Relaxed structures from a DFT study of Cl substituting for Ni at the Σ5 (210)[001] symmetric tilt grain boundary in fluorite NiSi2

They can include metastable forms and reference structures, such as a clean host or a free molecule. Learned potentials proposed many of the starting structures, and made any amorphous part.

A periodic cell (1 Cl, 83 Ni and 168 Si atoms), relaxed in r2SCAN with the first 42 atoms held:
252
Lattice="10.7722 0 0 5.3861 12.0437 0 0 0 25.7388" pbc="T T T"
Si 12.147 4.046 0.102
Si 4.014 4.057 0.12
Ni 2.696 5.966 0.09
Si 9.455 10.068 0.102
Si 12.093 10.079 0.12
Ni 10.775 11.988 0.09
Si 9.263 4.115 0.163
Si 6.57 10.136 0.163
Si 6.797 3.93 0.279
Si 14.876 9.952 0.279
Ni 10.621 0.058 0.409
Ni 7.928 6.08 0.409
Si 1.195 1.73 1.262
Si 4.316 1.717 1.298
Si 9.155 1.817 1.287
Si 12.395 7.739 1.298
Si 6.462 7.84 1.287
Si 9.274 7.751 1.262
Ni 6.696 1.787 1.36
Ni 4.003 7.809 1.36
Ni 10.716 3.628 1.915
Ni 8.023 9.65 1.915
Ni 5.268 3.761 1.99
Ni 13.347 9.783 1.99
Si 3.988 5.501 23.761
Si 6.817 5.533 23.784
Si 9.336 5.643 23.813
Si 12.13 5.596 23.805
Si 12.068 11.523 23.761
Si 9.437 11.618 23.805
Si 14.896 11.555 23.784
Si 6.643 11.665 23.813
Ni 5.478 3.757 24.126
Ni 10.667 3.772 24.136
Ni 7.974 9.794 24.136
Ni 13.557 9.779 24.126
Si 9.615 1.795 24.716
Si 6.922 7.817 24.716
Si 6.573 1.77 24.83
Si 3.88 7.792 24.83
Si 2.765 2.062 25.245
Si 10.844 8.084 25.245
Si 12.145 5.441 2.3
Si 3.987 5.641 2.277
Si 9.444 11.467 2.306
Si 12.07 11.67 2.286
Si 6.717 5.474 2.416
Si 9.372 5.473 2.35
Si 6.679 11.494 2.355
Si 14.794 11.5 2.419
Ni 2.696 1.21 3.015
Ni 10.787 7.228 3.003
Ni 8.155 1.227 3.221
Ni 5.454 7.24 3.214
Si 6.713 2.998 3.595
Si 12.113 3.015 3.649
Si 9.437 9.045 3.612
Si 14.796 9.022 3.587
Si 4.012 3.025 3.688
Si 9.455 3.023 3.737
Si 6.745 9.054 3.704
Si 12.086 9.055 3.685
Ni 2.671 4.869 4.135
Ni 10.746 10.9 4.14
Ni 8.102 4.845 4.184
Ni 5.4 10.87 4.19
Si 1.373 0.597 4.832
Si 4.02 0.612 4.828
Si 9.462 6.615 4.812
Si 12.117 6.632 4.81
Si 6.736 0.592 4.874
Si 9.473 0.597 4.902
Si 4.034 6.612 4.865
Si 6.775 6.608 4.887
Ni 8.149 8.436 5.421
Ni 5.374 2.381 5.476
Ni 10.837 2.397 5.515
Ni 13.456 8.419 5.471
Si 4.03 4.224 5.979
Si 6.746 4.188 5.976
Si 9.438 4.213 6.005
Si 12.163 4.231 5.989
Si 6.757 10.23 5.989
Si 14.814 10.232 5.984
Si 9.452 10.266 5.981
Si 12.13 10.275 5.974
Ni 10.806 5.99 6.606
Ni 8.083 12.021 6.632
Ni 5.393 5.972 6.672
Ni 13.49 12.025 6.674
Si 9.517 7.84 7.148
Si 6.744 7.809 7.154
Si 1.376 1.764 7.287
Si 4.053 1.762 7.273
Si 6.731 1.758 7.277
Si 9.457 1.76 7.273
Si 4.036 7.794 7.256
Si 12.12 7.814 7.256
Ni 5.402 9.619 7.739
Ni 10.808 9.675 7.738
Ni 2.717 3.607 7.778
Ni 8.092 3.591 7.768
Si 9.447 5.392 8.39
Si 12.097 5.368 8.423
Si 6.749 11.404 8.426
Si 9.411 11.409 8.435
Si 6.693 5.324 8.526
Si 4.091 5.366 8.493
Si 12.165 11.391 8.486
Si 14.812 11.367 8.476
Ni 8.174 7.259 8.823
Ni 13.424 7.166 9.043
Ni 5.382 1.091 9.067
Ni 10.793 1.104 9.081
Si 6.772 8.98 9.499
Si 9.438 9.049 9.519
Si 6.726 2.945 9.606
Si 9.431 2.913 9.57
Si 1.339 2.971 9.572
Si 4.177 3.061 9.582
Si 4.054 9.001 9.602
Si 12.074 9.012 9.63
Ni 10.741 4.741 10.24
Ni 13.477 10.741 10.267
Ni 8.063 10.807 10.259
Si 6.827 6.581 10.546
Si 3.988 6.501 10.765
Si 9.246 6.508 10.825
Si 6.698 0.411 10.948
Si 4.09 0.531 10.922
Si 12.105 6.553 10.859
Si 9.481 0.407 10.951
Si 1.313 0.556 10.959
Ni 5.465 8.205 11.23
Ni 10.624 8.253 11.248
Ni 8.097 2.273 11.293
Ni 2.725 2.408 11.286
Si 3.813 4.36 11.844
Si 6.524 10.202 11.83
Si 9.143 4.279 11.863
Si 9.523 10.225 11.975
Si 12.043 4.276 12.066
Cl 5.992 4.832 12.252
Si 13.356 9.939 12.359
Ni 10.737 11.987 12.948
Si 6.628 1.918 13.033
Si 9.595 1.904 13.024
Si 6.88 7.914 13.045
Si 12.122 7.945 12.982
Si 3.993 7.957 12.97
Si 1.269 2.033 13.135
Si 4.183 2.015 13.081
Ni 13.422 6.033 13.149
Si 9.377 8.037 13.183
Ni 5.561 11.915 13.215
Ni 8.276 5.96 13.639
Si 7.023 10.149 14.143
Si 14.943 10.276 14.116
Si 9.71 4.179 14.195
Ni 9.441 10.175 14.243
Si 11.84 10.275 14.181
Si 3.694 4.206 14.311
Si 6.89 4.2 14.291
Ni 12.104 4.165 14.32
Ni 8.146 2.339 14.805
Ni 5.419 8.402 14.805
Ni 2.765 2.175 14.871
Ni 10.923 8.254 14.888
Si 4.082 0.314 15.163
Si 6.691 0.527 15.162
Si 9.495 0.501 15.21
Si 12.158 6.357 15.242
Si 4.013 6.584 15.214
Si 1.325 0.474 15.292
Si 6.758 6.562 15.305
Si 9.495 6.566 15.434
Ni 5.337 4.758 15.871
Ni 13.457 10.814 15.881
Ni 7.989 10.778 16.097
Ni 10.704 4.755 16.174
Si 1.355 2.971 16.509
Si 4.035 9.016 16.53
Si 9.434 9.012 16.48
Si 4.036 2.926 16.593
Si 6.728 2.959 16.563
Si 9.388 2.968 16.633
Si 6.696 8.988 16.625
Si 12.166 8.995 16.586
Ni 5.412 1.108 17.021
Ni 10.736 1.136 17.075
Ni 8.043 7.183 17.14
Ni 13.502 7.154 17.056
Si 4.041 5.374 17.719
Si 6.686 5.394 17.711
Si 12.132 11.405 17.711
Si 14.763 11.425 17.716
Si 9.371 5.413 17.819
Si 12.138 5.41 17.792
Si 6.689 11.43 17.784
Si 9.417 11.426 17.753
Ni 2.703 3.598 18.384
Ni 8.005 3.605 18.398
Ni 5.314 9.636 18.384
Ni 10.776 9.629 18.361
Si 1.324 1.802 18.877
Si 4.055 1.766 18.878
Si 6.69 1.76 18.888
Si 9.394 1.786 18.891
Si 4.01 7.798 18.896
Si 6.695 7.83 18.916
Si 9.415 7.837 18.906
Si 12.128 7.803 18.881
Ni 2.687 0.031 19.549
Ni 8.049 0 19.522
Ni 5.363 6.022 19.512
Ni 10.772 6.057 19.566
Si 9.402 4.265 20.133
Si 6.711 10.288 20.127
Si 14.776 10.268 20.15
Si 4.017 4.228 20.18
Si 6.698 4.244 20.161
Si 12.116 4.245 20.165
Si 9.421 10.271 20.156
Si 12.093 10.252 20.17
Ni 10.738 2.431 20.635
Ni 5.368 2.397 20.66
Ni 13.447 8.428 20.66
Ni 8.049 8.464 20.654
Si 6.725 0.627 21.32
Si 9.393 0.645 21.305
Si 1.346 0.687 21.342
Si 4.028 6.648 21.312
Si 6.707 6.667 21.302
Si 9.423 6.712 21.35
Si 3.998 0.659 21.376
Si 12.084 6.685 21.384
Ni 8.072 4.916 21.914
Ni 5.376 10.939 21.905
Ni 2.674 4.891 21.959
Ni 10.753 10.913 21.953
Si 6.741 3.047 22.434
Si 9.395 3.088 22.417
Si 6.698 9.116 22.422
Si 14.821 9.072 22.433
Si 4.04 3.041 22.52
Si 12.074 3.075 22.513
Si 9.384 9.102 22.52
Si 12.118 9.066 22.52
Ni 2.652 1.306 23.14
Ni 8.07 1.265 23.115
Ni 5.375 7.285 23.108
Ni 10.732 7.329 23.142

A periodic cell (84 Ni and 168 Si atoms), relaxed in r2SCAN with the first 42 atoms held:
252
Lattice="10.7722 0 0 5.3861 12.0437 0 0 0 25.7388" pbc="T T T"
Si 12.147 4.046 0.102
Si 4.014 4.057 0.12
Ni 2.696 5.966 0.09
Si 9.455 10.068 0.102
Si 12.093 10.079 0.12
Ni 10.775 11.988 0.09
Si 9.263 4.115 0.163
Si 6.57 10.136 0.163
Si 6.797 3.93 0.279
Si 14.876 9.952 0.279
Ni 10.621 0.058 0.409
Ni 7.928 6.08 0.409
Si 1.195 1.73 1.262
Si 4.316 1.717 1.298
Si 9.155 1.817 1.287
Si 12.395 7.739 1.298
Si 6.462 7.84 1.287
Si 9.274 7.751 1.262
Ni 6.696 1.787 1.36
Ni 4.003 7.809 1.36
Ni 10.716 3.628 1.915
Ni 8.023 9.65 1.915
Ni 5.268 3.761 1.99
Ni 13.347 9.783 1.99
Si 3.988 5.501 23.761
Si 6.817 5.533 23.784
Si 9.336 5.643 23.813
Si 12.13 5.596 23.805
Si 12.068 11.523 23.761
Si 9.437 11.618 23.805
Si 14.896 11.555 23.784
Si 6.643 11.665 23.813
Ni 5.478 3.757 24.126
Ni 10.667 3.772 24.136
Ni 7.974 9.794 24.136
Ni 13.557 9.779 24.126
Si 9.615 1.795 24.716
Si 6.922 7.817 24.716
Si 6.573 1.77 24.83
Si 3.88 7.792 24.83
Si 2.765 2.062 25.245
Si 10.844 8.084 25.245
Si 12.137 5.446 2.3
Si 3.982 5.641 2.287
Si 9.442 11.47 2.312
Si 12.065 11.665 2.293
Si 6.717 5.474 2.423
Si 9.371 5.472 2.362
Si 6.677 11.495 2.355
Si 14.798 11.496 2.424
Ni 2.689 1.214 3.019
Ni 10.778 7.233 3.011
Ni 8.153 1.219 3.224
Ni 5.454 7.243 3.22
Si 6.713 2.993 3.594
Si 9.423 9.036 3.643
Si 14.793 9.021 3.597
Si 4.003 3.032 3.686
Si 9.45 3.02 3.74
Si 12.101 3.014 3.656
Si 6.757 9.043 3.73
Si 12.084 9.056 3.69
Ni 2.65 4.872 4.137
Ni 10.74 10.897 4.15
Ni 8.098 4.838 4.198
Ni 5.41 10.867 4.195
Si 1.373 0.596 4.843
Si 4.02 0.611 4.825
Si 9.459 6.611 4.829
Si 12.099 6.636 4.829
Si 6.734 0.589 4.885
Si 9.464 0.582 4.907
Si 4.024 6.61 4.87
Si 6.769 6.603 4.896
Ni 5.371 2.386 5.469
Ni 10.814 2.394 5.525
Ni 8.143 8.407 5.486
Ni 13.448 8.416 5.478
Si 4.018 4.227 5.975
Si 6.734 4.191 5.994
Si 9.427 4.212 6.027
Si 12.142 4.237 5.995
Si 6.761 10.225 6.001
Si 9.456 10.248 5.999
Si 14.82 10.216 5.992
Si 12.109 10.252 5.994
Ni 10.783 6.004 6.634
Ni 8.099 12.013 6.638
Ni 5.377 5.973 6.657
Ni 13.485 11.997 6.683
Si 6.748 7.764 7.227
Si 9.442 1.749 7.29
Si 1.377 1.754 7.277
Si 4.056 1.763 7.265
Si 6.742 1.758 7.267
Si 4.035 7.785 7.264
Si 9.447 7.789 7.263
Si 12.136 7.795 7.282
Ni 5.414 9.605 7.745
Ni 2.697 3.603 7.763
Ni 8.067 3.593 7.802
Ni 10.785 9.635 7.782
Si 9.449 5.37 8.423
Si 12.099 5.366 8.432
Si 6.762 11.387 8.428
Si 9.442 11.422 8.443
Si 4.138 5.321 8.538
Si 6.662 5.334 8.507
Si 12.167 11.383 8.508
Si 14.836 11.357 8.479
Ni 8.074 7.133 9.025
Ni 5.423 1.145 9.075
Ni 10.824 1.103 9.083
Ni 13.476 7.115 9.066
Si 4.141 3.04 9.537
Si 6.771 8.975 9.521
Si 9.454 2.903 9.561
Si 1.353 2.977 9.584
Si 4.088 8.954 9.623
Si 9.422 8.996 9.568
Si 12.126 8.987 9.63
Si 6.709 3.037 9.714
Ni 8.097 10.806 10.244
Ni 10.741 4.741 10.259
Ni 13.518 10.715 10.261
Si 4.054 6.461 10.837
Si 6.738 0.395 10.931
Si 4.108 0.541 10.891
Si 1.372 0.575 10.939
Si 6.764 6.24 10.853
Si 9.348 6.546 10.873
Si 12.148 6.543 10.871
Si 9.534 0.367 10.963
Ni 5.529 8.175 11.232
Ni 8.174 2.202 11.28
Ni 2.785 2.438 11.27
Ni 10.705 8.283 11.265
Si 4.368 4.248 11.84
Ni 6.696 4.168 11.805
Si 9.075 4.29 11.838
Si 6.579 10.193 11.818
Si 12.218 4.28 11.982
Si 9.587 10.269 11.961
Si 13.388 9.973 12.375
Ni 5.379 0.051 12.911
Ni 2.779 6.01 12.932
Si 9.603 1.917 13.034
Si 6.665 2.039 12.982
Si 6.899 7.931 13.032
Si 12.194 7.945 12.993
Si 4.03 7.995 12.96
Si 4.134 1.986 13.088
Si 1.309 2.086 13.121
Si 9.358 8.079 13.141
Ni 5.59 11.968 13.097
Ni 8.149 5.935 13.42
Si 6.797 4.223 14.124
Si 7.012 10.207 14.135
Si 14.989 10.338 14.102
Si 3.761 4.238 14.226
Si 9.674 4.198 14.158
Ni 12.133 4.227 14.236
Ni 9.471 10.23 14.225
Si 11.837 10.324 14.159
Ni 8.155 2.362 14.806
Ni 10.904 8.246 14.843
Ni 5.442 8.444 14.786
Ni 2.767 2.227 14.878
Si 4.097 0.358 15.173
Si 9.496 0.535 15.22
Si 6.719 0.565 15.172
Si 12.182 6.373 15.181
Si 4.027 6.61 15.172
Si 1.333 0.509 15.272
Si 6.761 6.574 15.251
Si 9.431 6.552 15.314
Ni 5.352 4.788 15.84
Ni 13.469 10.82 15.873
Ni 10.7 4.788 16.103
Ni 8.007 10.807 16.076
Si 1.352 3.015 16.494
Si 6.742 3.003 16.514
Si 4.046 9.029 16.516
Si 9.45 9.029 16.455
Si 4.05 2.967 16.581
Si 9.405 2.989 16.615
Si 6.71 9.015 16.607
Si 12.154 9.001 16.552
Ni 5.425 1.149 17.018
Ni 13.507 7.166 17.017
Ni 10.754 1.152 17.072
Ni 8.053 7.193 17.081
Si 4.051 5.394 17.693
Si 6.691 5.414 17.682
Si 12.141 11.43 17.693
Si 14.772 11.438 17.708
Si 9.431 11.454 17.739
Si 9.389 5.436 17.78
Si 12.127 5.431 17.752
Si 6.706 11.445 17.774
Ni 10.784 9.653 18.342
Ni 2.701 3.625 18.371
Ni 8.016 3.633 18.373
Ni 5.329 9.65 18.373
Si 1.337 1.819 18.869
Si 4.059 1.792 18.866
Si 6.703 1.789 18.873
Si 9.399 1.808 18.876
Si 4.014 7.812 18.868
Si 6.71 7.835 18.885
Si 12.136 7.82 18.852
Si 9.416 7.851 18.867
Ni 2.7 0.046 19.541
Ni 8.058 0.019 19.512
Ni 5.369 6.036 19.493
Ni 10.777 6.075 19.543
Si 6.706 4.257 20.142
Si 9.409 4.285 20.117
Si 6.719 10.302 20.118
Si 9.431 10.283 20.144
Si 14.783 10.28 20.139
Si 4.02 4.245 20.166
Si 12.117 4.263 20.152
Si 12.097 10.267 20.156
Ni 5.373 2.414 20.649
Ni 10.742 2.446 20.624
Ni 13.452 8.437 20.641
Ni 8.057 8.47 20.632
Si 6.727 0.638 21.31
Si 1.349 0.696 21.333
Si 9.399 0.656 21.298
Si 4.034 6.657 21.301
Si 6.709 6.676 21.29
Si 9.43 6.719 21.336
Si 4.007 0.669 21.37
Si 12.086 6.694 21.37
Ni 8.074 4.924 21.904
Ni 5.38 10.945 21.901
Ni 10.757 10.92 21.95
Ni 2.677 4.901 21.953
Si 6.744 3.056 22.428
Si 9.396 3.095 22.41
Si 6.704 9.117 22.411
Si 14.822 9.077 22.425
Si 4.041 3.048 22.511
Si 12.077 3.084 22.506
Si 9.385 9.105 22.51
Si 12.121 9.069 22.509
Ni 2.653 1.309 23.135
Ni 8.07 1.267 23.112
Ni 5.376 7.288 23.104
Ni 10.734 7.33 23.137

A periodic cell (1 Cl, 83 Ni and 168 Si atoms), relaxed in r2SCAN with the first 42 atoms held:
252
Lattice="10.7722 0 0 5.3861 12.0437 0 0 0 25.7388" pbc="T T T"
Si 12.147 4.046 0.102
Si 4.014 4.057 0.12
Ni 2.696 5.966 0.09
Si 9.455 10.068 0.102
Si 12.093 10.079 0.12
Ni 10.775 11.988 0.09
Si 9.263 4.115 0.163
Si 6.57 10.136 0.163
Si 6.797 3.93 0.279
Si 14.876 9.952 0.279
Ni 10.621 0.058 0.409
Ni 7.928 6.08 0.409
Si 1.195 1.73 1.262
Si 4.316 1.717 1.298
Si 9.155 1.817 1.287
Si 12.395 7.739 1.298
Si 6.462 7.84 1.287
Si 9.274 7.751 1.262
Ni 6.696 1.787 1.36
Ni 4.003 7.809 1.36
Ni 10.716 3.628 1.915
Ni 8.023 9.65 1.915
Ni 5.268 3.761 1.99
Ni 13.347 9.783 1.99
Si 3.988 5.501 23.761
Si 6.817 5.533 23.784
Si 9.336 5.643 23.813
Si 12.13 5.596 23.805
Si 12.068 11.523 23.761
Si 9.437 11.618 23.805
Si 14.896 11.555 23.784
Si 6.643 11.665 23.813
Ni 5.478 3.757 24.126
Ni 10.667 3.772 24.136
Ni 7.974 9.794 24.136
Ni 13.557 9.779 24.126
Si 9.615 1.795 24.716
Si 6.922 7.817 24.716
Si 6.573 1.77 24.83
Si 3.88 7.792 24.83
Si 2.765 2.062 25.245
Si 10.844 8.084 25.245
Si 12.138 5.442 2.293
Si 9.373 5.472 2.344
Si 3.984 5.64 2.276
Si 6.677 11.492 2.349
Si 9.446 11.463 2.302
Si 12.066 11.661 2.284
Si 6.718 5.472 2.41
Si 14.8 11.491 2.415
Ni 2.695 1.204 3.004
Ni 10.781 7.227 3.001
Ni 8.158 1.212 3.214
Ni 5.459 7.238 3.206
Si 6.72 2.986 3.575
Si 12.112 3.004 3.637
Si 9.426 9.03 3.63
Si 14.796 9.014 3.581
Si 4.002 3.021 3.67
Si 9.453 3.01 3.724
Si 6.758 9.036 3.72
Si 12.082 9.049 3.675
Ni 2.656 4.865 4.128
Ni 10.74 10.883 4.143
Ni 8.104 4.836 4.175
Ni 5.408 10.854 4.187
Si 1.381 0.575 4.817
Si 4.019 0.594 4.806
Si 4.027 6.608 4.843
Si 9.462 6.604 4.812
Si 12.105 6.628 4.809
Si 6.737 0.565 4.855
Si 9.467 0.566 4.89
Si 6.78 6.602 4.872
Ni 5.377 2.366 5.442
Ni 10.837 2.368 5.492
Ni 8.15 8.402 5.47
Ni 13.451 8.409 5.451
Si 4.038 4.209 5.943
Si 6.732 4.177 5.945
Si 9.452 4.193 5.977
Si 12.149 4.213 5.972
Si 6.758 10.209 5.99
Si 9.461 10.231 5.99
Si 12.11 10.232 5.984
Si 14.822 10.199 5.979
Ni 5.39 5.97 6.626
Ni 10.792 5.983 6.613
Ni 8.096 11.99 6.617
Ni 13.479 11.975 6.666
Si 1.386 1.731 7.246
Si 4.063 1.73 7.224
Si 6.725 1.717 7.213
Si 9.46 1.713 7.234
Si 4.041 7.782 7.224
Si 6.756 7.763 7.203
Si 9.469 7.782 7.23
Si 12.131 7.791 7.242
Ni 2.732 3.572 7.729
Ni 8.082 3.555 7.717
Ni 5.413 9.576 7.744
Ni 10.792 9.607 7.778
Si 6.749 5.346 8.384
Si 9.433 5.343 8.371
Si 4.065 5.353 8.406
Si 12.148 5.352 8.375
Si 6.765 11.363 8.408
Si 9.428 11.38 8.421
Si 14.826 11.338 8.464
Si 12.162 11.354 8.495
Ni 5.387 1.092 9.041
Ni 10.82 1.077 9.047
Ni 8.103 7.129 8.977
Ni 13.477 7.136 9.009
Si 1.384 2.927 9.521
Si 4.068 2.937 9.525
Si 6.756 2.873 9.505
Si 9.445 2.869 9.47
Si 6.776 8.964 9.527
Si 4.076 8.964 9.615
Si 9.416 8.986 9.564
Si 12.128 8.984 9.637
Ni 10.783 4.682 10.122
Ni 5.425 4.718 10.181
Ni 8.092 10.795 10.23
Ni 13.511 10.718 10.26
Si 6.835 6.497 10.829
Si 9.434 6.5 10.789
Si 4.069 6.554 10.792
Si 12.083 6.557 10.765
Si 6.69 0.362 10.945
Si 4.102 0.516 10.905
Si 1.35 0.554 10.911
Si 9.549 0.333 10.952
Ni 8.131 2.16 11.177
Ni 2.715 2.367 11.287
Ni 5.495 8.285 11.269
Ni 10.684 8.298 11.268
Si 6.863 4.003 11.762
Si 9.452 3.992 11.8
Si 6.577 10.264 11.833
Si 4.052 4.208 11.932
Si 12.154 4.225 11.915
Si 9.565 10.235 11.968
Si 13.424 9.993 12.386
Ni 13.427 6 12.549
Ni 8.271 5.727 12.58
Ni 5.344 0.054 12.905
Si 9.514 1.871 13.026
Si 3.967 7.958 12.991
Si 12.199 7.958 12.976
Ni 0.224 0.05 13.077
Si 4.163 2.04 13.099
Si 6.696 1.994 13.068
Si 6.9 8.164 13.069
Si 1.353 2.114 13.192
Si 9.302 7.99 13.156
Cl 6.582 5.204 14.143
Si 11.819 10.341 14.146
Si 14.979 10.411 14.13
Si 9.651 4.194 14.192
Ni 12.041 4.278 14.189
Ni 9.457 10.259 14.236
Si 6.905 10.362 14.191
Si 3.53 4.543 14.308
Ni 8.168 2.314 14.83
Ni 10.911 8.267 14.83
Ni 5.379 8.487 14.816
Ni 2.858 2.381 14.921
Si 4.112 0.405 15.169
Si 6.709 0.57 15.242
Si 9.468 0.538 15.299
Si 1.388 0.635 15.319
Si 12.132 6.386 15.258
Si 9.442 6.583 15.313
Si 4.098 6.548 15.436
Si 6.495 6.715 15.65
Ni 13.422 10.822 15.908
Ni 10.679 4.796 16.129
Ni 8 10.869 16.082
Si 9.46 9.078 16.445
Si 6.738 3.044 16.535
Si 12.12 3.039 16.531
Si 9.389 2.992 16.628
Si 4.159 3.13 16.623
Si 12.129 9.01 16.573
Si 6.712 9.094 16.641
Si 14.764 9.06 16.565
Ni 5.394 1.162 17.055
Ni 10.764 1.165 17.095
Ni 8.094 7.243 17.099
Ni 13.47 7.171 17.086
Si 4.057 5.363 17.707
Si 6.687 5.365 17.675
Si 12.118 11.448 17.724
Si 14.765 11.455 17.724
Si 9.381 5.447 17.818
Si 12.103 5.433 17.795
Si 6.707 11.47 17.808
Si 9.42 11.474 17.764
Ni 2.653 3.624 18.42
Ni 8.047 3.626 18.428
Ni 5.323 9.677 18.397
Ni 10.77 9.667 18.361
Si 1.329 1.816 18.907
Si 4.037 1.808 18.879
Si 6.701 1.807 18.877
Si 9.411 1.81 18.903
Si 4.015 7.828 18.907
Si 6.708 7.85 18.902
Si 12.118 7.834 18.896
Si 9.419 7.869 18.9
Ni 8.055 0.032 19.52
Ni 5.375 6.028 19.482
Ni 2.695 0.046 19.572
Ni 10.763 6.083 19.577
Si 6.717 10.306 20.14
Si 4.011 4.245 20.181
Si 6.709 4.251 20.168
Si 9.415 4.287 20.153
Si 12.097 4.271 20.19
Si 9.421 10.284 20.161
Si 12.098 10.274 20.166
Si 14.776 10.291 20.157
Ni 5.368 2.416 20.664
Ni 10.74 2.443 20.659
Ni 13.451 8.447 20.669
Ni 8.046 8.472 20.655
Si 6.722 0.642 21.316
Si 9.395 0.656 21.311
Si 4.034 6.659 21.304
Si 6.709 6.67 21.295
Si 1.345 0.695 21.354
Si 4.01 0.673 21.38
Si 9.418 6.723 21.357
Si 12.086 6.7 21.385
Ni 8.073 4.923 21.923
Ni 5.375 10.946 21.913
Ni 2.678 4.906 21.962
Ni 10.758 10.919 21.956
Si 6.743 3.052 22.437
Si 9.388 3.092 22.427
Si 6.695 9.12 22.424
Si 14.825 9.077 22.438
Si 4.04 3.05 22.52
Si 12.081 3.085 22.521
Si 9.386 9.107 22.519
Si 12.118 9.071 22.523
Ni 2.655 1.31 23.142
Ni 8.065 1.264 23.119
Ni 5.377 7.284 23.106
Ni 10.733 7.331 23.145
